Relaxed structures from a DFT study of these cases:
- MoCl5 adsorbed on a full inhibitor layer of bis(dimethylamino)dimethylsilane (bound by SiMe2(NMe2)2 + H* → SiC4H12N* + C2H7N; 1.4 per nm²) on Cu2O(100) with 5.6 bridging OH per nm² (a model of copper's native oxide)
- the reaction O-H* + MoCl5 → O-MoCl4* + HCl at a full inhibitor layer of bis(dimethylamino)dimethylsilane (bound by SiMe2(NMe2)2 + H* → SiC4H12N* + C2H7N; 1.4 per nm²) on Cu2O(100) with 5.6 bridging OH per nm² (a model of copper's native oxide)
- the reaction O-[C4H12NSi]* + MoCl5 → O-MoCl4* + [C4H12NSi]Cl at a full inhibitor layer of bis(dimethylamino)dimethylsilane (bound by SiMe2(NMe2)2 + H* → SiC4H12N* + C2H7N; 1.4 per nm²) on Cu2O(100) with 5.6 bridging OH per nm² (a model of copper's native oxide)
- MoCl5 adsorbed on a full inhibitor layer of bis(dimethylamino)dimethylsilane (bound by SiMe2(NMe2)2 + H* → SiC4H12N* + C2H7N; 1.4 per nm²), less one molecule per cell, on Cu2O(100) with 5.6 bridging OH per nm² (a model of copper's native oxide)
- the reaction O-H* + MoCl5 → O-MoCl4* + HCl at a full inhibitor layer of bis(dimethylamino)dimethylsilane (bound by SiMe2(NMe2)2 + H* → SiC4H12N* + C2H7N; 1.4 per nm²), less one molecule per cell, on Cu2O(100) with 5.6 bridging OH per nm² (a model of copper's native oxide)
- the reaction O-[C4H12NSi]* + MoCl5 → O-MoCl4* + [C4H12NSi]Cl at a full inhibitor layer of bis(dimethylamino)dimethylsilane (bound by SiMe2(NMe2)2 + H* → SiC4H12N* + C2H7N; 1.4 per nm²), less one molecule per cell, on Cu2O(100) with 5.6 bridging OH per nm² (a model of copper's native oxide)

They can include metastable forms and reference structures, such as a clean host or a free molecule. Learned potentials proposed many of the starting structures, and made any amorphous part.

A slab (C8Cl5Cu64H38MoN2O40Si2, net moment 1 μB), relaxed in r2SCAN+rVV10 with the first 56 atoms held:
160
Lattice="11.9648 0 0 0 11.9648 0 0 0 27.5" pbc="T T F"
H 2.984 0.804 6.008
H 8.967 0.816 6.012
H 5.975 3.802 6.002
H 11.955 3.81 6.005
H 2.991 6.791 6.003
H 8.97 6.787 6
H 5.982 9.79 6.003
H 11.963 9.783 6.015
O 5.976 2.989 6.521
O 11.957 2.994 6.521
O 2.989 5.976 6.522
O 8.971 5.975 6.521
O 5.98 8.975 6.521
O 11.962 8.967 6.53
O 2.984 11.954 6.526
O 8.966 11.963 6.525
Cu 1.565 0.014 7.71
Cu 4.402 0.014 7.711
Cu 7.549 0.019 7.711
Cu 10.384 0.017 7.71
Cu 1.411 3.013 7.706
Cu 4.558 3.011 7.706
Cu 7.394 3.013 7.707
Cu 10.54 3.014 7.707
Cu 1.57 6.001 7.706
Cu 4.406 5.999 7.708
Cu 7.552 5.999 7.706
Cu 10.388 6.001 7.708
Cu 1.416 8.988 7.714
Cu 4.563 8.997 7.706
Cu 7.397 8.995 7.708
Cu 10.542 8.988 7.713
O 5.975 0.001 8.656
O 2.984 2.989 8.651
O 8.967 2.991 8.653
O 5.98 5.982 8.652
O 11.962 5.983 8.652
O 2.992 8.972 8.655
O 8.968 8.971 8.656
O 11.957 11.963 8.655
Cu 2.983 1.487 9.713
Cu 5.978 1.505 9.71
Cu 8.969 1.488 9.714
Cu 11.959 1.503 9.708
Cu 2.985 4.491 9.708
Cu 5.98 4.481 9.716
Cu 8.97 4.493 9.71
Cu 11.96 4.482 9.714
Cu 2.989 7.469 9.715
Cu 5.978 7.486 9.708
Cu 8.969 7.469 9.718
Cu 11.961 7.485 9.71
Cu 2.986 10.476 9.71
Cu 5.977 10.463 9.717
Cu 8.969 10.476 9.71
Cu 11.958 10.46 9.715
O 9.044 -0.001 10.787
O 5.925 2.987 10.791
O 11.887 2.985 10.784
O 3.054 5.975 10.778
O 9.034 5.982 10.791
O 0.013 8.969 10.801
O 5.899 8.976 10.772
O 2.971 11.96 10.804
Cu 7.521 0.105 11.822
Cu 1.413 2.904 11.844
Cu 10.391 3.172 11.84
Cu 4.556 5.953 11.842
Cu 7.523 5.972 11.837
Cu 7.403 8.849 11.805
Cu 10.462 8.879 11.839
Cu 10.574 11.807 11.811
Cu 4.493 0.057 11.852
Cu 4.431 2.929 11.868
Cu 7.389 3.175 11.885
Cu 1.582 6.005 11.864
Cu 10.546 6.022 11.854
Cu 1.47 8.962 11.923
Cu 4.438 8.999 11.88
Cu 1.508 11.854 11.929
O 8.915 8.734 12.821
O 6.021 0.175 12.876
O 2.904 2.848 12.896
O 8.902 3.409 12.896
O 6.049 5.905 12.92
O 0.094 6.064 12.917
O 2.971 8.982 12.978
O 0.015 11.724 13.013
Cu 8.891 1.738 13.638
Cu 8.86 10.39 13.605
Cu 0.162 1.404 13.845
Cu 0.078 4.455 13.81
Cu 3.015 4.462 13.772
Cu 5.97 7.508 13.816
Cu 6.009 10.509 13.762
Cu 3.028 1.328 13.927
Cu 5.722 4.348 13.857
Cu 3.16 7.388 13.864
Cu 5.838 1.635 14.031
Cu 9.215 7.381 14.009
Cu 0.035 7.561 13.984
Cu 3.09 10.508 13.975
Cu 9.343 4.764 14.061
Cu 0.081 10.257 14.155
O 9.198 0.072 14.454
H 10.179 0.062 14.472
O 0.162 2.946 14.85
O 3.201 5.892 14.905
O 5.906 9.017 14.851
O 5.495 3.066 15.171
O 3.133 11.914 15.154
O 9.496 6.11 15.285
O 11.953 8.834 15.318
H 11.389 2.872 15.48
H 4.008 5.752 15.49
H 6.648 9.088 15.481
H 3.97 11.919 15.639
H 7.086 5.129 15.827
H 10.34 6.307 15.783
Cl 6.549 0.128 16.083
H 2.486 3.593 16.189
Cl 9.052 2.55 16.311
H 1.244 5.685 16.252
H 6.613 6.738 16.394
H 2.662 7.613 16.397
Cl 8.718 9.642 16.36
Cl 11.275 0.104 16.461
Mo 8.881 0.113 16.601
C 6.566 5.668 16.623
H 2.983 2.001 16.743
Si 4.955 3.472 16.681
N 5.168 5.232 16.735
C 3.149 3.073 16.885
H 11.91 4.666 16.903
Si 0.31 8.348 16.875
H 2.542 9.315 16.86
N 11.553 6.737 17.049
C 0.505 5.596 17.051
C 2.159 8.31 17.067
H 7.127 5.497 17.552
H 4.636 6.983 17.765
H 2.815 3.307 17.9
H 10.009 5.618 17.935
H 3.484 5.655 17.934
C 4.545 5.9 17.882
H 6.975 2.792 17.972
H 1.043 5.5 18.006
H 9.8 7.37 18.044
C 5.894 2.717 18.09
C 10.532 6.566 18.094
H 2.439 8.059 18.093
H 5.65 1.665 18.241
H 10.594 9.652 18.247
C 11.652 9.403 18.266
H 0.253 10.332 18.322
H 5.022 5.625 18.833
Cl 8.736 0.139 18.878
H 5.613 3.249 19.005
H 10.97 6.546 19.101
H 11.852 8.843 19.187

A slab (C8Cl5Cu64H38MoN2O40Si2, net moment 3 μB), relaxed in r2SCAN+rVV10 with the first 56 atoms held:
160
Lattice="11.9648 0 0 0 11.9648 0 0 0 27.5" pbc="T T F"
H 2.984 0.804 6.008
H 8.967 0.816 6.012
H 5.975 3.802 6.002
H 11.955 3.81 6.005
H 2.991 6.791 6.003
H 8.97 6.787 6
H 5.982 9.79 6.003
H 11.963 9.783 6.015
O 5.976 2.989 6.521
O 11.957 2.994 6.521
O 2.989 5.976 6.522
O 8.971 5.975 6.521
O 5.98 8.975 6.521
O 11.962 8.967 6.53
O 2.984 11.954 6.526
O 8.966 11.963 6.525
Cu 1.565 0.014 7.71
Cu 4.402 0.014 7.711
Cu 7.549 0.019 7.711
Cu 10.384 0.017 7.71
Cu 1.411 3.013 7.706
Cu 4.558 3.011 7.706
Cu 7.394 3.013 7.707
Cu 10.54 3.014 7.707
Cu 1.57 6.001 7.706
Cu 4.406 5.999 7.708
Cu 7.552 5.999 7.706
Cu 10.388 6.001 7.708
Cu 1.416 8.988 7.714
Cu 4.563 8.997 7.706
Cu 7.397 8.995 7.708
Cu 10.542 8.988 7.713
O 5.975 0.001 8.656
O 2.984 2.989 8.651
O 8.967 2.991 8.653
O 5.98 5.982 8.652
O 11.962 5.983 8.652
O 2.992 8.972 8.655
O 8.968 8.971 8.656
O 11.957 11.963 8.655
Cu 2.983 1.487 9.713
Cu 5.978 1.505 9.71
Cu 8.969 1.488 9.714
Cu 11.959 1.503 9.708
Cu 2.985 4.491 9.708
Cu 5.98 4.481 9.716
Cu 8.97 4.493 9.71
Cu 11.96 4.482 9.714
Cu 2.989 7.469 9.715
Cu 5.978 7.486 9.708
Cu 8.969 7.469 9.718
Cu 11.961 7.485 9.71
Cu 2.986 10.476 9.71
Cu 5.977 10.463 9.717
Cu 8.969 10.476 9.71
Cu 11.958 10.46 9.715
O 8.929 0.001 10.799
O 5.999 2.99 10.795
O 11.895 2.987 10.783
O 3.007 5.977 10.778
O 9.06 5.98 10.781
O 0.021 8.97 10.793
O 5.969 8.972 10.783
O 2.953 11.959 10.793
Cu 1.432 2.964 11.831
Cu 4.483 2.958 11.839
Cu 4.525 5.935 11.81
Cu 7.567 5.927 11.836
Cu 7.49 9.003 11.812
Cu 4.436 0.032 11.888
Cu 7.427 0.068 11.876
Cu 7.462 3.021 11.914
Cu 10.431 2.983 11.897
Cu 1.548 5.965 11.883
Cu 10.551 5.978 11.857
Cu 1.496 8.914 11.891
Cu 4.491 8.954 11.877
Cu 10.488 8.998 11.857
Cu 1.453 11.908 11.869
Cu 10.411 11.936 11.89
O 6.043 5.849 12.839
O 2.946 2.939 12.853
O 3 8.884 12.943
O 8.973 9.04 12.889
O 11.918 11.881 12.944
O 5.928 0.129 12.956
O 8.954 3.045 12.991
O 0.067 5.967 12.95
Cu 6.165 7.432 13.747
Cu 2.87 1.387 13.826
Cu 3.07 4.494 13.818
Cu 9.072 7.446 13.811
Cu 6.123 10.462 13.805
Cu 0.019 1.488 13.886
Cu 5.858 4.341 13.866
Cu 0.031 4.385 13.885
Cu 9.195 4.594 13.945
Cu 3.205 7.337 13.913
Cu 11.868 7.558 13.857
Cu 2.856 10.467 13.859
Cu 8.822 10.607 13.851
Cu 8.803 1.5 13.953
Cu 5.823 1.632 14.026
Cu 11.879 10.359 13.971
O 6.407 8.914 14.785
O 0.094 2.935 15.025
O 3.233 5.875 15
O 9.243 6.066 15.017
O 2.732 11.926 14.971
O 8.735 0.047 15.059
O 11.799 8.917 15.102
O 5.755 3.064 15.188
H 5.777 8.944 15.52
H 3.523 11.889 15.541
H 7.91 0.001 15.571
H 11.304 2.921 15.627
H 4.028 5.718 15.595
H 10.049 6.26 15.571
H 7.092 5.421 16.007
H 1.195 6.726 16.088
H 8.704 8.757 16.17
H 2.737 3.434 16.331
Cl 3.583 8.928 16.434
Cl 5.56 11.566 16.398
Si 11.182 8.68 16.622
H 9.389 10.336 16.579
H 3.312 1.795 16.652
Si 5.187 3.402 16.705
H 0.478 5.23 16.685
H 6.363 6.891 16.658
N 5.157 5.166 16.841
C 6.471 5.813 16.816
N 11.189 6.927 16.846
C 9.437 9.267 16.802
C 3.433 2.84 16.933
C 0.554 6.309 16.867
H 0.522 10.574 17.498
H 7.402 2.99 17.7
H 7.015 5.671 17.761
H 1.059 6.457 17.832
H 9.113 9.152 17.838
C 0.298 9.56 17.843
H 10.303 5.317 17.872
C 10.372 6.407 17.949
H 9.361 6.809 17.894
H 6.316 1.634 18.022
C 6.375 2.72 17.96
H 3.126 2.92 17.979
H 3.365 5.289 17.958
C 4.389 5.66 17.995
H 4.348 6.748 17.971
H 1.248 9.049 18.001
Mo 4.49 10.117 18.187
H 11.77 9.643 18.815
H 10.798 6.645 18.933
Cl 6.565 9.563 18.86
Cl 3.533 0.022 19.002
H 6.162 3.125 18.953
H 4.839 5.369 18.954
Cl 3.461 8.746 19.751

A slab (C8Cu64H38N2O40Si2), relaxed in r2SCAN+rVV10 with the first 56 atoms held:
154
Lattice="11.9648 0 0 0 11.9648 0 0 0 27.5" pbc="T T F"
H 2.984 0.804 6.008
H 8.967 0.816 6.012
H 5.975 3.802 6.002
H 11.955 3.81 6.005
H 2.991 6.791 6.003
H 8.97 6.787 6
H 5.982 9.79 6.003
H 11.963 9.783 6.015
O 5.976 2.989 6.521
O 11.957 2.994 6.521
O 2.989 5.976 6.522
O 8.971 5.975 6.521
O 5.98 8.975 6.521
O 11.962 8.967 6.53
O 2.984 11.954 6.526
O 8.966 11.963 6.525
Cu 1.565 0.014 7.71
Cu 4.402 0.014 7.711
Cu 7.549 0.019 7.711
Cu 10.384 0.017 7.71
Cu 1.411 3.013 7.706
Cu 4.558 3.011 7.706
Cu 7.394 3.013 7.707
Cu 10.54 3.014 7.707
Cu 1.57 6.001 7.706
Cu 4.406 5.999 7.708
Cu 7.552 5.999 7.706
Cu 10.388 6.001 7.708
Cu 1.416 8.988 7.714
Cu 4.563 8.997 7.706
Cu 7.397 8.995 7.708
Cu 10.542 8.988 7.713
O 5.975 0.001 8.656
O 2.984 2.989 8.651
O 8.967 2.991 8.653
O 5.98 5.982 8.652
O 11.962 5.983 8.652
O 2.992 8.972 8.655
O 8.968 8.971 8.656
O 11.957 11.963 8.655
Cu 2.983 1.487 9.713
Cu 5.978 1.505 9.71
Cu 8.969 1.488 9.714
Cu 11.959 1.503 9.708
Cu 2.985 4.491 9.708
Cu 5.98 4.481 9.716
Cu 8.97 4.493 9.71
Cu 11.96 4.482 9.714
Cu 2.989 7.469 9.715
Cu 5.978 7.486 9.708
Cu 8.969 7.469 9.718
Cu 11.961 7.485 9.71
Cu 2.986 10.476 9.71
Cu 5.977 10.463 9.717
Cu 8.969 10.476 9.71
Cu 11.958 10.46 9.715
O 8.958 0 10.795
O 5.98 2.991 10.8
O 11.881 2.986 10.789
O 3.048 5.976 10.778
O 8.989 5.979 10.789
O 5.956 8.973 10.785
O 11.962 8.969 10.789
O 3.012 11.959 10.791
Cu 1.423 2.941 11.837
Cu 4.457 2.967 11.841
Cu 1.557 5.915 11.837
Cu 10.503 5.936 11.829
Cu 7.452 8.989 11.844
Cu 10.456 8.977 11.84
Cu 4.503 0.014 11.875
Cu 7.483 0.046 11.89
Cu 7.43 3.033 11.933
Cu 10.399 2.995 11.891
Cu 4.541 5.981 11.853
Cu 7.519 5.988 11.881
Cu 1.487 8.925 11.861
Cu 4.479 8.946 11.877
Cu 1.518 11.941 11.862
Cu 10.46 11.962 11.86
O 2.931 2.909 12.877
O 0.052 5.864 12.874
O 6.029 5.992 12.939
O 2.977 8.897 12.933
O 8.953 9.015 12.896
O 0.008 11.935 12.912
O 5.992 0.081 12.966
O 8.924 3.052 13.008
Cu 11.96 7.472 13.749
Cu 2.981 1.336 13.836
Cu 5.781 4.388 13.811
Cu 2.985 4.505 13.799
Cu 9.06 7.444 13.843
Cu 11.942 10.359 13.849
Cu 8.979 1.462 13.923
Cu 11.961 1.516 13.897
Cu 0.021 4.316 13.869
Cu 9.182 4.617 13.947
Cu 3.098 7.331 13.884
Cu 6.022 7.589 13.854
Cu 3.007 10.473 13.864
Cu 6.018 10.45 13.875
Cu 8.966 10.582 13.855
Cu 5.807 1.62 13.957
O 11.865 8.88 14.932
O 3.085 5.891 15.022
O 6.047 9.015 15.042
O 3.021 11.889 15.048
O 8.947 0.014 15.072
O 0.011 2.921 15.097
O 5.622 3.056 15.095
O 9.24 6.077 15.069
H 3.917 5.742 15.532
H 10.075 6.279 15.544
H 6.901 9.023 15.495
H 3.885 11.876 15.482
H 11.125 2.939 15.555
H 9.762 11.945 15.59
H 7.103 5.227 15.999
H 1.064 6.041 16.285
H 2.632 3.392 16.381
H 6.413 6.758 16.528
Si 5.111 3.345 16.629
H 2.371 8.074 16.566
Si 11.933 8.656 16.557
H 3.203 1.762 16.699
N 5.167 5.089 16.844
C 6.495 5.694 16.776
H 11.74 5.006 16.902
N 11.291 7.066 16.936
H 2.121 9.793 16.876
C 3.36 2.811 16.957
C 0.284 5.966 17.046
H 9.858 9.97 16.952
C 1.742 8.791 17.102
H 11.323 10.949 17.128
C 10.877 9.973 17.349
H 6.277 1.395 17.612
H 7.329 2.803 17.57
H 7.038 5.608 17.73
C 6.305 2.476 17.767
H 9.748 5.961 17.837
H 4.36 6.774 17.798
H 9.463 7.698 17.778
H 3.358 5.326 17.898
C 4.385 5.687 17.924
C 10.231 6.939 17.933
H 3.116 2.923 18.017
H 0.77 5.938 18.034
H 1.863 8.611 18.174
H 10.82 9.88 18.436
H 6.081 2.668 18.82
H 4.809 5.478 18.919
H 10.607 7.027 18.963

A slab (C8Cl5Cu64H38MoN2O40Si2, net moment 1 μB), relaxed in r2SCAN+rVV10 with the first 56 atoms held:
160
Lattice="11.9648 0 0 0 11.9648 0 0 0 27.5" pbc="T T F"
H 2.984 0.804 6.008
H 8.967 0.816 6.012
H 5.975 3.802 6.002
H 11.955 3.81 6.005
H 2.991 6.791 6.003
H 8.97 6.787 6
H 5.982 9.79 6.003
H 11.963 9.783 6.015
O 5.976 2.989 6.521
O 11.957 2.994 6.521
O 2.989 5.976 6.522
O 8.971 5.975 6.521
O 5.98 8.975 6.521
O 11.962 8.967 6.53
O 2.984 11.954 6.526
O 8.966 11.963 6.525
Cu 1.565 0.014 7.71
Cu 4.402 0.014 7.711
Cu 7.549 0.019 7.711
Cu 10.384 0.017 7.71
Cu 1.411 3.013 7.706
Cu 4.558 3.011 7.706
Cu 7.394 3.013 7.707
Cu 10.54 3.014 7.707
Cu 1.57 6.001 7.706
Cu 4.406 5.999 7.708
Cu 7.552 5.999 7.706
Cu 10.388 6.001 7.708
Cu 1.416 8.988 7.714
Cu 4.563 8.997 7.706
Cu 7.397 8.995 7.708
Cu 10.542 8.988 7.713
O 5.975 0.001 8.656
O 2.984 2.989 8.651
O 8.967 2.991 8.653
O 5.98 5.982 8.652
O 11.962 5.983 8.652
O 2.992 8.972 8.655
O 8.968 8.971 8.656
O 11.957 11.963 8.655
Cu 2.983 1.487 9.713
Cu 5.978 1.505 9.71
Cu 8.969 1.488 9.714
Cu 11.959 1.503 9.708
Cu 2.985 4.491 9.708
Cu 5.98 4.481 9.716
Cu 8.97 4.493 9.71
Cu 11.96 4.482 9.714
Cu 2.989 7.469 9.715
Cu 5.978 7.486 9.708
Cu 8.969 7.469 9.718
Cu 11.961 7.485 9.71
Cu 2.986 10.476 9.71
Cu 5.977 10.463 9.717
Cu 8.969 10.476 9.71
Cu 11.958 10.46 9.715
O 5.999 2.994 10.805
O 11.873 2.987 10.777
O 3.09 5.978 10.778
O 8.92 5.98 10.78
O 5.935 8.972 10.779
O 11.921 8.966 10.795
O 3.058 11.96 10.793
O 8.993 11.963 10.801
Cu 1.441 2.931 11.777
Cu 10.444 5.948 11.798
Cu 1.561 5.958 11.788
Cu 10.404 8.984 11.846
Cu 4.559 0.099 11.869
Cu 7.555 0.127 11.946
Cu 4.482 2.962 11.859
Cu 7.46 2.991 11.928
Cu 10.384 2.985 11.862
Cu 4.561 5.949 11.889
Cu 7.482 5.925 11.913
Cu 1.452 8.95 11.87
Cu 4.451 8.987 11.856
Cu 7.404 9.043 11.865
Cu 1.562 11.863 11.86
Cu 10.493 11.891 11.867
O 2.922 2.907 12.845
O 0.025 5.935 12.781
O 2.96 8.984 12.921
O 8.897 9.092 12.911
O 0.048 11.736 12.898
O 6.036 0.281 12.956
O 8.945 2.944 13.008
O 6.026 5.89 13.013
Cu 9.342 1.308 13.823
Cu 0.128 1.366 13.789
Cu 0.04 4.384 13.755
Cu 2.886 4.513 13.756
Cu 5.93 7.526 13.848
Cu 8.977 7.505 13.823
Cu 11.867 7.466 13.766
Cu 5.982 10.608 13.832
Cu 2.982 1.366 13.86
Cu 9.174 4.56 13.896
Cu 3.01 7.411 13.861
Cu 11.888 10.227 13.936
Cu 3.059 10.517 13.916
Cu 9.033 10.638 13.91
Cu 5.584 4.371 13.958
Cu 5.641 1.714 14.105
O 0.261 2.891 14.779
O 5.747 9.067 14.825
O 2.903 5.937 14.927
O 9.135 6.074 14.942
O 11.695 8.775 15.032
O 3.04 11.936 15.083
O 9.532 11.936 15.113
O 5.185 3.112 15.257
H 9.904 6.265 15.54
H 11.763 2.774 15.629
H 3.663 5.785 15.568
H 3.858 11.957 15.599
H 6.214 9.108 15.673
Cl 6.64 0.169 16.029
H 6.684 5.269 15.978
H 2.15 3.638 16.209
H 0.818 5.806 16.17
Cl 8.45 3.122 16.268
H 6.084 6.842 16.505
Mo 8.918 0.904 16.613
H 2.148 7.839 16.621
Si 11.717 8.427 16.649
H 2.617 2.011 16.676
Si 4.588 3.49 16.748
H 11.482 4.752 16.768
C 6.112 5.776 16.758
C 2.784 3.071 16.893
N 4.749 5.251 16.852
C 0.044 5.699 16.935
N 11.056 6.81 16.884
H 1.901 9.532 17.062
H 9.62 9.633 17.064
C 1.522 8.516 17.208
Cl 11.123 1.494 17.299
H 11.037 10.664 17.321
C 10.63 9.662 17.484
H 6.665 5.668 17.703
H 9.548 5.648 17.772
H 4.081 6.981 17.843
H 9.238 7.387 17.8
H 2.423 3.242 17.911
H 0.538 5.624 17.915
C 10.014 6.629 17.903
H 3.004 5.588 17.989
C 4.05 5.895 17.969
Cl 6.777 9.061 18.031
H 5.402 1.603 18.14
C 5.484 2.691 18.165
H 6.544 2.941 18.206
H 7.28 10.253 18.234
H 1.642 8.259 18.264
H 10.546 9.513 18.562
Cl 8.488 0.035 18.725
H 4.509 5.659 18.939
H 10.418 6.675 18.924
H 5.019 3.033 19.095

A slab (C8Cl4Cu64H37MoN2O40Si2, net moment 1 μB), relaxed in r2SCAN+rVV10 with the first 56 atoms held:
158
Lattice="11.9648 0 0 0 11.9648 0 0 0 27.5" pbc="T T F"
H 2.984 0.804 6.008
H 8.967 0.816 6.012
H 5.975 3.802 6.002
H 11.955 3.81 6.005
H 2.991 6.791 6.003
H 8.97 6.787 6
H 5.982 9.79 6.003
H 11.963 9.783 6.015
O 5.976 2.989 6.521
O 11.957 2.994 6.521
O 2.989 5.976 6.522
O 8.971 5.975 6.521
O 5.98 8.975 6.521
O 11.962 8.967 6.53
O 2.984 11.954 6.526
O 8.966 11.963 6.525
Cu 1.565 0.014 7.71
Cu 4.402 0.014 7.711
Cu 7.549 0.019 7.711
Cu 10.384 0.017 7.71
Cu 1.411 3.013 7.706
Cu 4.558 3.011 7.706
Cu 7.394 3.013 7.707
Cu 10.54 3.014 7.707
Cu 1.57 6.001 7.706
Cu 4.406 5.999 7.708
Cu 7.552 5.999 7.706
Cu 10.388 6.001 7.708
Cu 1.416 8.988 7.714
Cu 4.563 8.997 7.706
Cu 7.397 8.995 7.708
Cu 10.542 8.988 7.713
O 5.975 0.001 8.656
O 2.984 2.989 8.651
O 8.967 2.991 8.653
O 5.98 5.982 8.652
O 11.962 5.983 8.652
O 2.992 8.972 8.655
O 8.968 8.971 8.656
O 11.957 11.963 8.655
Cu 2.983 1.487 9.713
Cu 5.978 1.505 9.71
Cu 8.969 1.488 9.714
Cu 11.959 1.503 9.708
Cu 2.985 4.491 9.708
Cu 5.98 4.481 9.716
Cu 8.97 4.493 9.71
Cu 11.96 4.482 9.714
Cu 2.989 7.469 9.715
Cu 5.978 7.486 9.708
Cu 8.969 7.469 9.718
Cu 11.961 7.485 9.71
Cu 2.986 10.476 9.71
Cu 5.977 10.463 9.717
Cu 8.969 10.476 9.71
Cu 11.958 10.46 9.715
O 6 2.993 10.806
O 11.877 2.986 10.776
O 3.085 5.978 10.778
O 8.918 5.98 10.78
O 5.927 8.972 10.778
O 11.937 8.966 10.795
O 3.058 11.96 10.795
O 8.988 11.963 10.803
Cu 1.445 2.934 11.776
Cu 1.557 5.961 11.789
Cu 10.441 5.954 11.798
Cu 7.405 9.045 11.849
Cu 10.415 8.981 11.837
Cu 4.557 0.108 11.875
Cu 7.547 0.133 11.947
Cu 4.483 2.964 11.86
Cu 7.471 2.988 11.917
Cu 10.387 2.981 11.859
Cu 4.553 5.94 11.89
Cu 7.477 5.908 11.909
Cu 1.462 8.951 11.879
Cu 4.452 8.982 11.866
Cu 1.563 11.857 11.864
Cu 10.489 11.886 11.868
O 2.923 2.915 12.847
O 0.022 5.946 12.782
O 2.967 8.98 12.937
O 8.902 9.087 12.892
O 0.045 11.72 12.897
O 6.032 0.295 12.966
O 8.95 2.94 13.005
O 6.019 5.868 13.008
Cu 0.039 4.388 13.744
Cu 9.329 1.305 13.829
Cu 0.121 1.355 13.779
Cu 2.873 4.519 13.764
Cu 5.978 7.509 13.832
Cu 8.951 7.498 13.805
Cu 11.849 7.472 13.772
Cu 6.015 10.608 13.821
Cu 2.986 1.37 13.856
Cu 9.152 4.56 13.893
Cu 2.994 7.406 13.875
Cu 11.862 10.217 13.94
Cu 3.076 10.519 13.919
Cu 9.002 10.63 13.9
Cu 5.571 4.372 13.981
Cu 5.634 1.719 14.129
O 0.253 2.888 14.758
O 5.853 9.053 14.823
O 2.872 5.937 14.944
O 9.088 6.074 14.939
O 11.649 8.772 15.045
O 3.062 11.941 15.08
O 9.469 11.925 15.115
O 5.173 3.118 15.282
H 9.855 6.269 15.54
H 3.886 0.004 15.588
H 11.747 2.769 15.605
H 3.625 5.787 15.593
H 6.447 9.1 15.582
H 6.63 5.367 16.025
Cl 6.586 0.119 16.058
H 2.125 3.631 16.227
H 0.752 5.805 16.162
Cl 8.377 3.114 16.27
Mo 8.862 0.898 16.619
H 2.603 1.994 16.643
H 11.414 4.746 16.749
H 6.003 6.886 16.675
H 2.086 7.833 16.653
Si 11.657 8.422 16.659
Si 4.562 3.487 16.768
C 6.05 5.804 16.842
C 2.761 3.047 16.895
N 4.694 5.253 16.892
C 11.943 5.69 16.926
N 10.992 6.804 16.887
H 1.836 9.522 17.109
H 9.555 9.64 17.079
C 1.455 8.505 17.24
Cl 11.081 1.508 17.251
H 10.976 10.657 17.335
C 10.567 9.656 17.495
H 6.604 5.629 17.776
H 9.482 5.638 17.764
H 9.181 7.378 17.812
H 2.395 3.183 17.917
H 0.473 5.606 17.905
C 9.953 6.615 17.906
H 3.979 6.943 17.916
H 2.921 5.533 18
C 3.962 5.854 18.012
H 5.417 1.607 18.145
C 5.458 2.696 18.189
H 6.507 2.982 18.256
H 1.56 8.237 18.294
H 10.484 9.508 18.573
Cl 8.474 0.08 18.721
H 10.357 6.649 18.927
H 4.402 5.597 18.985
H 4.964 3.005 19.116
